Relaxed point defects in Nb2O5 (C2/m)

Each is one defect in a periodic cell, named by the atoms that it adds and removes. Nearby atoms may have rearranged, and its site needn't be the most stable one. Unless it was free, the lattice is the bulk crystal's, which may come from another functional.

One interstitial S atom (Nb18O45S), loosely relaxed in r2SCAN:
64
Lattice="-6.5012 -5.7359 3.9744 6.5012 -5.7359 -3.9744 6.3404 -5.7359 7.9721" pbc="T T T"
O 4.521 -5.785 -2.056
Nb 4.596 -9.479 -0.267
Nb 4.587 -5.661 -0.262
O 2.539 -9.461 -0.042
O 4.018 -7.581 -0.012
Nb 1.797 -7.518 -0.032
O 4.053 -3.772 -0.01
O 6.485 -9.374 0.068
O 2.45 -5.696 0.13
Nb 1.882 -3.703 0.299
Nb 1.818 -11.249 0.365
S 0.269 -9.264 1.361
O 4.537 -9.622 1.936
O 1.381 -8.112 1.88
O 4.579 -5.749 1.923
O -1.888 -3.858 1.913
O -2.005 -7.582 1.953
O 2.062 -11.604 2.112
O 8.358 -9.798 2.104
O 1.873 -3.841 2.095
Nb 10.95 -11.536 3.712
Nb 4.559 -9.57 3.728
Nb 4.542 -5.769 3.72
Nb 4.493 -13.401 3.765
Nb -2.009 -7.54 3.755
O 3.93 -7.681 3.853
O 2.29 -5.812 3.868
O -0.018 -11.439 3.952
O 2.328 -9.58 3.989
O 10.492 -9.618 3.994
O 6.434 -9.438 4.013
O -4.131 -7.58 4.024
O -0.097 -7.55 4.046
O -2.459 -5.659 4.021
O 4.012 -3.882 4.003
O 2.375 -13.424 4.143
O 4.046 -11.49 4.064
O 8.766 -11.54 4.086
O 6.409 -5.826 4.07
Nb 1.785 -7.677 4.24
Nb 1.846 -11.482 4.299
Nb 8.34 -9.545 4.285
Nb 1.844 -3.864 4.287
O 4.405 -9.531 5.899
O -2.06 -7.707 5.949
O 4.323 -5.876 5.886
O 4.616 -13.551 5.999
O 8.053 -13.57 6.045
O 1.82 -7.715 6.04
O 1.816 -11.5 6.091
O 8.32 -9.671 6.08
Nb 4.482 -9.599 7.697
Nb 4.661 -13.39 7.799
O 6.373 -12.469 7.904
O 3.926 -11.488 7.928
O 6.348 -9.407 7.933
O -0.105 -7.618 7.884
O 6.305 -5.956 7.925
O 2.383 -13.415 7.993
O 2.262 -9.599 7.995
O 3.884 -7.708 7.995
Nb 1.762 -7.681 8.141
Nb 1.813 -11.514 8.307
O 1.836 -11.477 10.104

One interstitial S atom (Nb18O45S, charge +2), loosely relaxed in r2SCAN:
64
Lattice="-6.5012 -5.7359 3.9744 6.5012 -5.7359 -3.9744 6.3404 -5.7359 7.9721" pbc="T T T"
O 4.96 -5.61 -2.102
Nb 4.595 -9.521 -0.275
O 4.082 -7.589 -0.079
O 0.031 -7.634 -0.008
O 2.493 -5.694 -0.039
Nb 4.729 -5.702 0.011
O 4.07 -3.775 -0.045
O 2.388 -9.543 0.105
Nb 1.918 -7.596 0.276
O 6.485 -6.359 0.299
Nb 1.915 -3.836 0.269
O 4.5 -9.442 1.916
O -1.979 -7.522 1.92
O 4.509 -5.559 1.926
O -1.988 -3.788 1.904
O 1.071 -11.164 2.082
O 8.363 -9.454 2.083
O 1.951 -7.539 2.07
O 1.922 -3.768 2.059
S -0.293 -10.321 2.163
Nb 10.918 -11.499 3.644
Nb 4.538 -13.424 3.703
Nb 4.526 -9.596 3.702
Nb -1.919 -7.597 3.719
Nb 4.516 -5.769 3.785
O 2.381 -13.382 3.932
O 3.929 -11.475 3.86
O 4.015 -7.641 3.944
Nb -4.636 -5.708 3.936
O 6.4 -9.712 4.004
O 2.292 -9.584 3.972
O 10.476 -9.554 3.975
O -0.037 -7.705 3.962
O 6.405 -5.827 4.007
O -2.486 -5.685 4.008
O 2.352 -5.729 4.003
O -0.04 -3.936 3.966
O 4.019 -3.826 3.968
O 8.83 -11.458 4.108
O -4.116 -7.559 4.14
Nb 1.839 -11.53 4.275
Nb 8.28 -9.565 4.276
Nb 1.835 -7.669 4.27
Nb 1.833 -3.844 4.261
O 4.367 -5.647 5.828
O 4.432 -13.265 5.89
O 4.392 -9.492 5.884
O -1.934 -7.585 5.887
O 8.34 -13.374 6.076
O 1.828 -11.386 6.067
O 8.32 -9.342 6.06
O 1.89 -7.561 6.064
Nb 4.497 -13.392 7.682
Nb 4.499 -9.575 7.681
O 6.324 -5.854 7.723
O 3.947 -11.458 7.927
O 6.371 -9.669 7.938
O 2.297 -13.352 7.966
O 2.294 -9.565 7.976
O -0.086 -7.71 7.999
O 3.978 -7.634 7.968
Nb 1.807 -11.486 8.118
Nb 1.784 -7.677 8.261
O 1.8 -11.394 10.022

One interstitial S atom (Nb18O45S, charge +4), loosely relaxed in r2SCAN:
64
Lattice="-6.5012 -5.7359 3.9744 6.5012 -5.7359 -3.9744 6.3404 -5.7359 7.9721" pbc="T T T"
S 6.466 -6.524 -2.232
O 5.189 -5.664 -2.086
Nb 4.617 -9.493 -0.295
O 4.063 -7.601 -0.105
O 2.467 -5.706 -0.051
O 4.14 -3.844 -0.135
O 2.352 -9.548 0.049
O 6.466 -6.069 0
Nb 4.562 -5.717 0.129
O -0.019 -0.625 0.123
Nb 1.867 -3.803 0.232
Nb 1.865 -7.606 0.255
O 1.244 -11.394 1.897
O 4.444 -9.515 1.87
O -2.041 -7.56 1.877
O -2.042 -3.831 1.896
O 2.011 -7.529 2.038
O 4.591 -5.651 1.961
O 2.008 -3.875 2.02
O 8.437 -9.507 2.06
Nb 4.517 -13.372 3.649
Nb 10.825 -11.445 3.702
Nb 4.507 -9.541 3.663
Nb -1.892 -7.668 3.656
Nb -4.473 -5.701 3.827
O 2.333 -13.352 3.871
O 3.924 -11.45 3.852
O 2.271 -9.563 3.876
O -0.029 -7.561 3.913
O 6.398 -5.814 3.885
O -2.487 -5.706 3.923
Nb 4.506 -5.723 3.898
O -0.024 -3.81 3.92
O 6.378 -13.275 3.982
O 8.832 -11.45 3.966
O 6.377 -9.596 3.975
O 10.499 -9.554 4.012
O -4.065 -7.629 4.013
O 4.023 -7.622 3.984
O 4.046 -3.814 3.986
O 2.397 -5.711 4.06
Nb 1.866 -11.454 4.244
Nb 8.24 -9.518 4.244
Nb 1.831 -7.635 4.244
Nb 1.849 -3.788 4.239
O -2.015 -7.648 5.833
O 4.343 -13.31 5.869
O 4.33 -9.577 5.869
O 4.736 -5.666 5.929
O 8.336 -13.347 6.047
O 1.789 -11.417 6.035
O 8.362 -9.556 6.029
O 1.904 -7.653 6.036
Nb 4.464 -13.35 7.655
Nb 4.453 -9.54 7.658
O 3.899 -11.444 7.94
O 2.263 -13.349 7.987
O 6.334 -13.322 7.956
O 2.232 -9.567 7.988
O 6.332 -9.533 7.953
O 3.917 -7.628 7.98
Nb 1.766 -11.461 8.064
Nb 1.739 -7.663 8.237
O 1.455 -11.401 10.013

One interstitial S atom (Nb18O45S, charge -1, atomic moments summing to 0.8 μB), loosely relaxed in r2SCAN:
64
Lattice="-6.5012 -5.7359 3.9744 6.5012 -5.7359 -3.9744 6.3404 -5.7359 7.9721" pbc="T T T"
O 4.589 -5.7 -2.046
Nb 4.51 -9.561 -0.247
Nb 4.544 -5.757 -0.238
O 2.324 -9.557 0.015
O 6.406 -9.57 0.029
O 3.985 -7.648 0.001
O 6.446 -5.806 0.04
O 2.446 -5.697 0.034
O -0.005 -3.83 0.018
O 4.091 -3.82 0.005
O 0.015 -0.873 -0.009
Nb 1.738 -7.602 0.288
Nb 1.879 -3.822 0.296
S -0.065 -9.556 0.716
O 4.437 -9.544 1.938
O -1.924 -7.661 1.926
O 4.519 -5.701 1.945
O -2.002 -3.811 1.929
O 1.941 -11.552 2.078
O 8.286 -9.55 2.091
O 1.943 -7.551 2.077
O 1.861 -3.814 2.1
Nb 4.53 -13.386 3.741
Nb 4.541 -9.562 3.737
Nb -1.957 -7.627 3.734
Nb 4.531 -5.738 3.743
Nb 11.113 -11.49 3.771
O 2.356 -13.39 4.05
O 6.416 -13.356 3.977
O 4.02 -11.476 4.01
O 8.853 -11.474 4.03
O 2.307 -9.559 3.975
O 6.406 -9.573 3.97
O 10.379 -9.559 3.969
O -4.056 -7.679 4.007
O -0.054 -7.589 4.007
O 4.021 -7.64 4.011
O 6.418 -5.781 3.976
O -2.516 -5.73 3.978
O 4.003 -3.823 3.989
O 2.358 -5.726 4.052
Nb 1.826 -11.474 4.27
Nb 8.332 -9.56 4.285
Nb 1.827 -7.649 4.268
Nb -4.765 -5.78 4.263
Nb 1.806 -3.825 4.272
O 4.545 -13.454 5.95
O 4.398 -9.548 5.905
O -1.987 -7.661 5.918
O 4.559 -5.644 5.95
O 8.261 -13.379 6.097
O 1.869 -11.459 6.064
O 8.247 -9.551 6.079
O 1.864 -7.645 6.063
Nb 4.615 -13.369 7.745
Nb 4.47 -9.561 7.708
O 2.35 -13.378 8.004
O 6.357 -12.512 7.959
O 3.921 -11.458 7.963
O 2.261 -9.558 8.008
O 3.919 -7.657 7.961
Nb 1.807 -11.488 8.268
Nb 1.807 -7.634 8.267
O 1.757 -11.46 10.073

One interstitial S atom (Nb18O45S, charge +1, atomic moments summing to 0.9 μB), loosely relaxed in r2SCAN:
64
Lattice="-6.5012 -5.7359 3.9744 6.5012 -5.7359 -3.9744 6.3404 -5.7359 7.9721" pbc="T T T"
O 4.993 -5.607 -2.086
Nb 4.585 -9.525 -0.266
O 4.073 -7.59 -0.074
O 0.03 -7.634 -0.006
O 2.48 -5.695 -0.049
O 4.061 -3.769 -0.05
O 2.386 -9.535 0.098
Nb 4.722 -5.706 0.053
Nb 1.92 -7.605 0.271
O 6.491 -6.395 0.312
Nb 1.922 -3.836 0.264
O 4.494 -9.438 1.923
O -1.987 -7.534 1.917
O 4.527 -5.556 1.93
O -1.984 -3.783 1.91
O 1.104 -11.143 2.09
O 8.356 -9.462 2.079
O 1.95 -7.532 2.071
O 1.92 -3.782 2.057
S -0.268 -10.308 2.184
Nb 4.534 -13.423 3.707
Nb 10.924 -11.498 3.677
Nb 4.512 -9.596 3.712
Nb -1.927 -7.594 3.72
Nb 4.516 -5.77 3.833
O 2.381 -13.388 3.919
O 3.938 -11.477 3.864
Nb -4.642 -5.714 3.882
O 6.393 -9.695 3.997
O 2.29 -9.58 3.977
O 10.472 -9.554 3.984
O -0.044 -7.691 3.963
O 4.004 -7.645 3.954
O 6.402 -5.831 3.994
O -2.456 -5.686 4.019
O 2.32 -5.728 4.002
O -0.047 -3.913 3.968
O 4.015 -3.823 3.975
O 8.81 -11.456 4.102
O -4.117 -7.565 4.125
Nb 1.811 -11.544 4.246
Nb 8.275 -9.565 4.266
Nb 1.831 -7.671 4.262
Nb 1.828 -3.851 4.253
O 4.373 -5.654 5.845
O 4.428 -13.283 5.892
O 4.406 -9.486 5.89
O -1.947 -7.606 5.887
O 1.87 -11.376 6.047
O 8.326 -13.372 6.073
O 8.304 -9.354 6.054
O 1.883 -7.558 6.061
Nb 4.495 -13.388 7.69
Nb 4.498 -9.576 7.692
O 6.319 -5.865 7.709
O 3.989 -11.457 7.931
O 6.372 -9.634 7.945
O 2.304 -13.36 7.956
O 2.297 -9.555 7.968
O -0.09 -7.715 7.993
O 3.972 -7.631 7.986
Nb 1.797 -11.491 8.068
Nb 1.784 -7.681 8.253
O 1.844 -11.377 10.002

One interstitial S atom (Nb18O45S, charge +3, atomic moments summing to 0.7 μB), loosely relaxed in r2SCAN:
64
Lattice="-6.5012 -5.7359 3.9744 6.5012 -5.7359 -3.9744 6.3404 -5.7359 7.9721" pbc="T T T"
O 5.231 -5.376 -2.001
Nb 4.581 -9.579 -0.272
O 4.064 -7.608 -0.123
O 4.069 -3.841 -0.057
O 2.421 -5.734 -0.033
O 0.001 -3.912 -0.002
O 2.38 -9.579 0.053
Nb 4.564 -5.764 0.126
O 6.451 -5.955 0.224
Nb 1.863 -7.656 0.26
Nb 1.872 -3.843 0.273
O 4.472 -9.399 1.906
O -1.979 -7.588 1.922
O -2.008 -3.822 1.915
O 1.216 -11.115 2.006
S -0.026 -10.211 1.991
O 4.478 -5.653 1.973
O 8.391 -9.485 2.085
O 1.942 -7.604 2.057
O 1.954 -3.82 2.061
Nb 4.525 -13.41 3.693
Nb 10.921 -11.492 3.705
Nb 4.525 -9.571 3.691
Nb -1.916 -7.656 3.719
O 3.944 -11.463 3.837
O 2.321 -13.36 3.898
Nb -4.608 -5.76 3.85
Nb 4.496 -5.75 3.883
O 6.396 -9.696 3.987
O 2.312 -9.566 3.984
O 10.475 -9.563 3.992
O -0.04 -7.695 3.997
O 4.015 -7.626 3.975
O 6.395 -5.779 4.006
O -2.469 -5.733 4.013
O 2.343 -5.725 4.008
O -0.049 -3.902 3.974
O 4.011 -3.825 3.997
O 8.843 -11.46 4.146
O -4.111 -7.605 4.12
Nb 1.867 -11.494 4.265
Nb 8.268 -9.564 4.285
Nb 1.832 -7.65 4.285
Nb 1.822 -3.827 4.265
O 4.375 -13.285 5.876
O 4.394 -9.479 5.889
O -1.993 -7.659 5.88
O 4.378 -5.696 5.889
O 8.316 -13.403 6.074
O 1.879 -11.428 6.057
O 8.316 -9.377 6.069
O 1.929 -7.559 6.077
Nb 4.456 -13.385 7.666
Nb 4.471 -9.56 7.684
O 6.339 -5.901 7.734
O 3.943 -11.457 7.932
O 2.278 -13.359 7.96
O 6.332 -13.429 7.955
O 2.277 -9.559 7.957
O -0.105 -7.659 7.976
Nb 1.796 -11.479 8.065
O 3.981 -7.621 8.053
Nb 1.763 -7.668 8.261
O 1.838 -11.428 9.977

One interstitial S atom (Nb40O100S, charge -2), relaxed in r2SCAN:
141
Lattice="-12.8953 0 -0.0155 -6.3404 9.5598 -7.9721 -6.3404 -9.5598 -7.9721" pbc="T T T"
O -16.732 -0.007 -15.929
Nb -23.84 0.05 -15.699
O -21.046 -1.931 -14.03
O -14.689 -0.031 -14.028
O -21.031 1.913 -14.045
O -17.246 -1.919 -13.855
O -23.634 -0.039 -13.903
O -17.249 1.912 -13.848
Nb -21.068 1.913 -12.252
Nb -14.619 -3.824 -12.225
Nb -21.067 -1.914 -12.231
Nb -14.628 -0.003 -12.228
Nb -14.628 3.828 -12.228
O -21.56 -3.829 -11.957
O -12.733 -3.828 -11.974
O -15.118 -1.915 -11.959
O -21.559 -0.001 -11.986
O -12.734 -0.01 -12.012
O -15.112 1.912 -11.982
O -10.353 1.913 -11.976
O -21.56 3.826 -11.986
O -12.734 3.831 -12.014
O -16.801 -3.83 -11.93
O -19.181 -1.913 -11.947
O -10.343 -1.916 -11.938
O -16.799 -0.002 -11.932
O -19.186 1.913 -11.938
O -16.799 3.826 -11.931
Nb -10.847 -3.823 -11.683
Nb -17.297 -1.913 -11.689
Nb -10.847 -0.001 -11.717
Nb -17.3 1.912 -11.701
Nb -10.848 3.826 -11.717
O -14.666 -3.829 -10.061
O -14.651 0.007 -10.053
O -8.242 1.913 -10.053
O -14.65 3.818 -10.053
O -8.118 -5.776 -10.011
O -8.225 -1.908 -10.044
O -8.225 5.733 -10.045
O -17.349 -5.77 -9.885
O -10.873 -3.808 -9.885
O -17.289 -1.903 -9.887
O -10.872 0.009 -9.912
O -17.279 1.912 -9.893
O -10.874 3.817 -9.912
O -17.29 5.729 -9.887
Nb -14.68 -7.648 -8.28
Nb -14.686 -3.856 -8.251
Nb -14.686 7.681 -8.251
Nb -8.06 -5.78 -8.199
Nb -8.22 -1.951 -8.238
Nb -14.672 -0.009 -8.245
Nb -8.231 1.912 -8.249
Nb -14.673 3.833 -8.245
Nb -8.22 5.775 -8.239
O -8.887 -7.648 -8.106
O -12.789 -7.652 -7.972
O -16.726 -7.648 -8.021
O -15.188 -5.734 -8.007
O -10.392 -5.729 -7.957
O -19.225 -4.916 -7.989
O -12.787 -3.853 -7.97
O -16.81 -3.812 -7.965
O -8.76 -3.824 -8.006
O -15.154 -1.908 -7.996
O -10.41 -1.913 -7.96
O -6.337 -1.833 -7.96
O -16.834 -0.002 -7.964
O -12.784 0.005 -7.964
O -8.731 -0.005 -8
O -19.234 1.91 -7.989
O -15.163 1.912 -7.989
O -10.405 1.912 -7.973
O -16.834 3.826 -7.963
O -12.784 3.82 -7.964
O -8.732 3.83 -8
O -15.155 5.733 -7.996
O -10.41 5.737 -7.96
O -6.337 5.655 -7.959
O -16.81 7.637 -7.965
O -8.761 7.649 -8.007
O -12.787 7.676 -7.97
O -19.225 8.741 -7.987
Nb -10.891 -7.648 -7.694
Nb -17.499 -5.786 -7.727
Nb -10.89 -3.857 -7.694
Nb -17.346 -1.947 -7.708
Nb -10.889 -0.01 -7.707
Nb -17.34 1.912 -7.718
Nb -10.89 3.835 -7.707
Nb -17.346 5.771 -7.707
Nb -10.891 7.681 -7.694
S -6.406 -7.646 -7.313
O -8.35 -5.704 -6.057
O -14.706 -3.803 -6.058
O -8.293 -1.914 -6.057
O -8.309 1.912 -6.077
O -8.292 5.74 -6.057
O -14.727 0.004 -6.046
O -14.726 3.821 -6.046
O -17.292 -5.696 -5.931
O -10.904 -3.816 -5.883
O -17.333 -1.903 -5.899
O -10.89 0.004 -5.903
O -17.331 1.911 -5.913
O -10.891 3.821 -5.903
O -17.334 5.729 -5.899
Nb -14.726 -3.82 -4.259
Nb -8.279 -1.911 -4.253
Nb -8.278 1.913 -4.271
Nb -14.724 0.003 -4.242
Nb -14.725 3.822 -4.242
O -6.392 1.912 -4.062
O -12.841 -3.82 -3.976
O -8.776 -3.82 -3.987
O -4.003 -3.819 -3.967
O -15.22 -1.905 -3.985
O -10.46 -1.905 -3.957
O -6.393 -1.905 -4.003
O -12.829 0.009 -4.027
O -8.783 0.002 -4.008
O -15.233 1.913 -3.996
O -10.458 1.913 -3.981
O -12.829 3.815 -4.025
O -8.783 3.824 -4.009
O -4 0.001 -3.94
O -4 3.825 -3.941
Nb -10.957 -3.821 -3.717
Nb -4.507 -1.911 -3.711
Nb -10.955 0.005 -3.718
Nb -4.513 1.913 -3.715
Nb -10.955 3.821 -3.718
O -8.325 -1.906 -2.089
O -8.292 1.912 -2.121
O -1.777 0.041 -2.039
O -4.534 -1.926 -1.913
O -11.011 0.036 -1.912
O -4.604 1.913 -1.927
Nb -1.72 0.044 -0.227
O -8.848 -0.001 -0.035

One interstitial S atom (Nb18O45S, charge +4), loosely relaxed in HSE06:
64
Lattice="-6.5012 -5.7359 3.9744 6.5012 -5.7359 -3.9744 6.3404 -5.7359 7.9721" pbc="T T T"
S 6.464 -6.491 -2.283
O 5.189 -5.653 -2.108
Nb 4.623 -9.489 -0.293
O 4.071 -7.596 -0.092
O 4.13 -3.852 -0.112
O 2.38 -9.548 0.032
O 6.47 -5.967 0.04
O 2.462 -5.71 -0.033
Nb 4.568 -5.718 0.142
O -0.02 -0.589 0.1
Nb 1.865 -7.609 0.248
Nb 1.864 -3.811 0.231
O 1.241 -11.379 1.871
O 4.471 -9.521 1.891
O -1.998 -7.594 1.896
O -1.999 -3.814 1.911
O 8.394 -9.497 2.04
O 1.97 -7.564 2.019
O 4.563 -5.671 1.964
O 1.968 -3.851 2.005
Nb 4.514 -13.369 3.658
Nb 10.799 -11.447 3.691
Nb 4.508 -9.542 3.668
Nb -1.889 -7.683 3.664
Nb -4.439 -5.701 3.823
O 2.339 -13.345 3.91
O 3.931 -11.449 3.864
O 2.294 -9.567 3.914
O -0.031 -7.594 3.924
O 6.396 -5.792 3.907
O -2.471 -5.711 3.907
Nb 4.501 -5.723 3.894
O -0.024 -3.806 3.932
O 6.375 -13.313 3.979
O 8.817 -11.452 3.958
O 6.375 -9.575 3.97
O 10.469 -9.558 3.982
O -4.053 -7.632 4.006
O 4.015 -7.614 3.969
O 4.034 -3.821 3.969
O 2.399 -5.712 4.06
Nb 8.234 -9.514 4.238
Nb 1.829 -7.636 4.24
Nb 1.846 -3.79 4.237
Nb 1.869 -11.451 4.267
O 4.382 -13.328 5.892
O 4.37 -9.565 5.889
O -1.997 -7.644 5.858
O 4.678 -5.671 5.925
O 8.31 -13.351 6.024
O 1.812 -11.425 6.046
O 8.327 -9.554 6.009
O 1.864 -7.664 6.015
Nb 4.469 -13.352 7.664
Nb 4.457 -9.546 7.662
O 3.897 -11.448 7.935
O 6.333 -9.541 7.948
O 2.266 -13.342 7.996
O 6.337 -13.35 7.951
O 2.238 -9.577 7.995
O 3.896 -7.63 7.952
Nb 1.765 -11.463 8.065
Nb 1.734 -7.67 8.228
O 1.52 -11.407 10.016

One interstitial S atom (Nb18O45S, charge +3, atomic moments summing to 0.7 μB), loosely relaxed in HSE06:
64
Lattice="-6.5012 -5.7359 3.9744 6.5012 -5.7359 -3.9744 6.3404 -5.7359 7.9721" pbc="T T T"
O 5.233 -5.383 -1.992
Nb 4.583 -9.574 -0.264
O 4.065 -7.6 -0.101
O 2.385 -9.58 0.043
O 2.426 -5.731 -0.017
O 0.001 -3.897 -0.001
O 4.065 -3.843 -0.045
Nb 4.564 -5.758 0.137
O 6.449 -5.925 0.228
Nb 1.864 -7.652 0.252
Nb 1.871 -3.839 0.268
O 4.491 -9.418 1.932
O -1.967 -7.603 1.945
O -1.984 -3.814 1.938
O 1.216 -11.122 1.996
S -0.025 -10.232 1.99
O 1.926 -7.615 2.033
O 4.487 -5.668 1.976
O 1.932 -3.813 2.04
O 8.371 -9.491 2.061
Nb 4.526 -13.406 3.701
Nb 10.924 -11.489 3.691
Nb 4.525 -9.571 3.703
Nb -1.916 -7.652 3.726
Nb -4.609 -5.755 3.837
O 2.327 -13.357 3.927
O 3.942 -11.465 3.858
Nb 4.497 -5.749 3.878
O 6.396 -9.681 3.987
O 2.318 -9.571 3.996
O 10.469 -9.566 3.98
O -0.043 -7.682 3.994
O 4.013 -7.621 3.974
O 6.395 -5.77 3.999
O -2.474 -5.73 3.997
O 2.353 -5.726 4.008
O -0.05 -3.89 3.977
O 4.01 -3.83 3.989
O 8.847 -11.461 4.124
O -4.113 -7.597 4.093
Nb 1.866 -11.492 4.281
Nb 8.267 -9.565 4.274
Nb 1.829 -7.648 4.273
Nb 1.82 -3.828 4.257
O 4.402 -13.309 5.902
O 4.418 -9.487 5.915
O -1.983 -7.666 5.902
O 4.393 -5.704 5.888
O 8.297 -9.401 6.044
O 1.899 -7.579 6.05
O 8.297 -13.408 6.051
O 1.874 -11.438 6.059
Nb 4.459 -13.382 7.677
Nb 4.473 -9.56 7.694
O 6.342 -5.884 7.734
O 3.934 -11.458 7.935
O 2.28 -13.354 7.965
O 6.334 -13.414 7.958
O 2.279 -9.564 7.963
O -0.105 -7.654 7.971
O 3.973 -7.617 8.025
Nb 1.795 -11.478 8.069
Nb 1.763 -7.664 8.252
O 1.823 -11.429 9.972

One interstitial S atom (Nb18O45S, charge +2), loosely relaxed in HSE06:
64
Lattice="-6.5012 -5.7359 3.9744 6.5012 -5.7359 -3.9744 6.3404 -5.7359 7.9721" pbc="T T T"
O 4.999 -5.701 -2.1
Nb 4.592 -9.505 -0.272
O 4.076 -7.587 -0.085
O 0.029 -7.578 0.002
O 2.461 -5.69 -0.042
Nb 4.73 -5.678 0.01
O 0.03 -3.843 -0.013
O 4.073 -3.781 -0.014
O 2.387 -9.553 0.093
Nb 1.924 -7.581 0.268
Nb 1.916 -3.821 0.278
O 6.488 -6.246 0.374
O 4.503 -9.501 1.931
O -1.996 -7.6 1.942
O 4.441 -5.66 1.934
O -1.964 -3.814 1.924
O 1.942 -7.599 2.046
O 1.03 -11.182 2.12
O 8.368 -9.504 2.063
O 1.923 -3.806 2.052
S -0.32 -10.403 2.163
Nb 10.902 -11.48 3.636
Nb 4.543 -13.404 3.708
Nb 4.526 -9.564 3.705
Nb -1.916 -7.579 3.724
Nb 4.512 -5.741 3.77
O 2.381 -13.376 3.94
O 3.95 -11.472 3.881
Nb -4.64 -5.697 3.882
O 6.416 -13.373 4.002
O 2.303 -9.583 3.975
O 6.403 -9.614 3.99
O 10.467 -9.559 3.972
O -0.037 -7.608 3.961
O 4.015 -7.636 3.952
O -2.473 -5.686 3.986
O 2.358 -5.727 4.01
O -0.039 -3.864 3.975
O 4.03 -3.829 3.978
O 8.825 -11.458 4.087
O -4.123 -7.551 4.121
Nb 1.868 -11.514 4.279
Nb 8.279 -9.543 4.273
Nb 1.839 -7.651 4.26
Nb 1.832 -3.832 4.259
O 4.381 -5.733 5.838
O 4.44 -13.337 5.917
O 4.433 -9.545 5.911
O -1.964 -7.647 5.906
O 8.315 -9.412 6.045
O 1.866 -7.636 6.038
O 8.304 -13.436 6.053
O 1.9 -11.403 6.06
Nb 4.504 -13.374 7.696
Nb 4.502 -9.557 7.692
O 6.327 -5.761 7.718
O -0.088 -11.48 7.942
O 3.953 -11.46 7.94
O 2.288 -13.345 7.966
O 2.298 -9.567 7.979
O 3.962 -7.629 7.959
Nb 1.807 -11.468 8.088
Nb 1.786 -7.661 8.254
O 1.813 -11.421 9.998

One interstitial S atom (Nb18O45S, charge +1, atomic moments summing to 0.9 μB), loosely relaxed in HSE06:
64
Lattice="-6.5012 -5.7359 3.9744 6.5012 -5.7359 -3.9744 6.3404 -5.7359 7.9721" pbc="T T T"
O 5.013 -5.623 -2.075
Nb 4.585 -9.524 -0.262
O 4.07 -7.588 -0.065
O 0.03 -7.631 -0.009
O 2.48 -5.694 -0.032
O 4.057 -3.772 -0.048
O 2.388 -9.539 0.087
Nb 4.725 -5.703 0.066
Nb 1.92 -7.602 0.266
O 6.49 -6.374 0.317
Nb 1.922 -3.83 0.261
O 4.512 -9.452 1.943
O -1.97 -7.548 1.938
O 4.534 -5.565 1.927
O -1.96 -3.781 1.93
O 1.927 -7.547 2.047
O 1.904 -3.787 2.038
O 1.088 -11.165 2.093
O 8.34 -9.475 2.057
S -0.266 -10.349 2.197
Nb 4.532 -13.416 3.71
Nb 10.921 -11.489 3.673
Nb 4.51 -9.591 3.716
Nb -1.925 -7.594 3.724
Nb 4.52 -5.762 3.836
O 2.385 -13.383 3.939
O 3.939 -11.474 3.877
Nb -4.643 -5.71 3.862
O 6.391 -9.679 3.993
O 2.296 -9.577 3.985
O 10.465 -9.553 3.978
O -0.044 -7.674 3.968
O 4 -7.636 3.95
O 6.398 -5.818 3.994
O -2.458 -5.686 4.007
O 2.325 -5.724 3.999
O -0.047 -3.902 3.969
O 4.011 -3.822 3.973
O 8.813 -11.454 4.09
O -4.115 -7.558 4.104
Nb 1.827 -3.848 4.248
Nb 1.816 -11.538 4.256
Nb 8.273 -9.56 4.259
Nb 1.83 -7.662 4.257
O 4.452 -13.309 5.913
O 4.435 -9.488 5.909
O -1.938 -7.624 5.906
O 4.377 -5.665 5.854
O 1.87 -11.381 6.039
O 8.285 -9.378 6.031
O 1.857 -7.575 6.038
O 8.303 -13.379 6.052
Nb 4.497 -13.38 7.695
Nb 4.499 -9.572 7.695
O 6.316 -5.851 7.71
O 3.992 -11.454 7.931
O 6.371 -9.616 7.946
O 2.305 -13.354 7.957
O 2.301 -9.553 7.973
O -0.091 -7.704 7.987
O 3.962 -7.624 7.969
Nb 1.798 -11.485 8.065
Nb 1.782 -7.674 8.248
O 1.836 -11.384 10.007

One interstitial S atom (Nb18O45S), loosely relaxed in HSE06:
64
Lattice="-6.5012 -5.7359 3.9744 6.5012 -5.7359 -3.9744 6.3404 -5.7359 7.9721" pbc="T T T"
O 4.538 -5.777 -2.032
Nb 4.591 -9.483 -0.26
Nb 4.586 -5.662 -0.253
O 2.537 -9.462 -0.043
O 4.013 -7.582 -0.018
Nb 1.803 -7.521 -0.048
O 4.045 -3.774 -0.013
O 6.482 -9.382 0.066
O 2.45 -5.705 0.12
Nb 1.878 -3.709 0.29
Nb 1.816 -11.253 0.354
S 0.29 -9.238 1.33
O 1.388 -8.102 1.852
O 4.592 -5.748 1.945
O -1.869 -3.856 1.935
O 4.549 -9.619 1.958
O -1.989 -7.575 1.972
O 2.041 -11.594 2.09
O 8.343 -9.786 2.082
O 1.856 -3.837 2.072
Nb 10.951 -11.537 3.721
Nb 4.556 -9.569 3.736
Nb 4.542 -5.771 3.727
Nb 4.494 -13.404 3.769
Nb -2.007 -7.543 3.759
O 3.926 -7.68 3.865
O 2.293 -5.81 3.885
O -0.02 -11.44 3.951
O 2.328 -9.578 3.996
O 10.483 -9.622 3.997
O 6.43 -9.448 4.01
O -4.125 -7.587 4.025
O -0.093 -7.555 4.04
O -2.464 -5.662 4.018
O 4.005 -3.883 4
O 2.381 -13.423 4.138
O 4.038 -11.491 4.055
O 8.769 -11.545 4.084
O 6.407 -5.821 4.067
Nb 1.786 -7.676 4.249
Nb 1.842 -11.483 4.294
Nb 8.335 -9.55 4.278
Nb 1.839 -3.861 4.279
O 4.426 -9.534 5.921
O 4.346 -5.865 5.909
O 8.056 -13.561 6.036
O 4.628 -13.549 6.021
O -2.045 -7.702 5.969
O 1.811 -7.708 6.034
O 1.798 -11.494 6.069
O 8.303 -9.664 6.057
Nb 4.483 -9.6 7.706
Nb 4.651 -13.393 7.802
O 6.38 -12.508 7.899
O 3.923 -11.489 7.928
O 6.347 -9.415 7.935
O -0.102 -7.622 7.892
O 6.302 -5.95 7.933
O 2.38 -13.417 8.003
O 2.267 -9.596 7.999
O 3.879 -7.708 7.993
Nb 1.76 -7.684 8.147
Nb 1.811 -11.513 8.298
O 1.818 -11.473 10.079
